Relaxed surfaces of NiB4O7 (Ama2)

Miller indices refer to the conventional cell with roughly a = 11.6 Å, b = 7.4 Å, c = 4.3 Å. A slab's termination, or an adsorbate's site, needn't be the most stable one. Unless it was free, the lattice is the bulk crystal's, which may come from another functional.

A (100) slab (16 B, 4 Ni and 28 O atoms), relaxed in r2SCAN+U:
48
Lattice="4.2402 0 0 0 7.3636 0 0 0 24.4841" pbc="T T F"
O 2.569 1.784 7.104
O 0.449 5.465 7.104
B 3.85 1.97 7.509
B 1.73 5.651 7.509
O 0.399 0.863 7.784
O 0.186 3.172 7.817
O 2.52 4.544 7.784
O 2.306 6.854 7.817
B 1.826 0.877 7.924
B 3.946 4.558 7.924
Ni 1.566 3.383 9.3
Ni 3.686 7.065 9.3
O 2.204 1.344 9.352
O 0.084 5.026 9.352
B 1.776 0.73 10.629
O 0.077 3.037 10.62
B 3.896 4.412 10.629
O 2.197 6.719 10.62
O 0.367 0.741 10.852
O 2.487 4.422 10.852
B 4.014 1.892 11.452
B 1.894 5.574 11.452
O 2.514 1.6 11.665
O 0.394 5.282 11.665
O 0.394 2.082 12.82
O 2.514 5.763 12.82
B 1.894 1.79 13.032
B 4.014 5.472 13.032
O 2.487 2.941 13.632
O 0.367 6.623 13.632
O 2.197 0.645 13.864
B 3.896 2.952 13.855
O 0.077 4.326 13.864
B 1.776 6.634 13.855
O 0.084 2.338 15.132
O 2.204 6.02 15.132
Ni 3.686 0.298 15.184
Ni 1.566 3.98 15.184
B 3.946 2.805 16.56
B 1.826 6.487 16.56
O 2.306 0.51 16.667
O 2.52 2.819 16.7
O 0.186 4.191 16.667
O 0.399 6.501 16.7
B 1.73 1.712 16.975
B 3.85 5.394 16.975
O 0.449 1.898 17.38
O 2.569 5.58 17.38
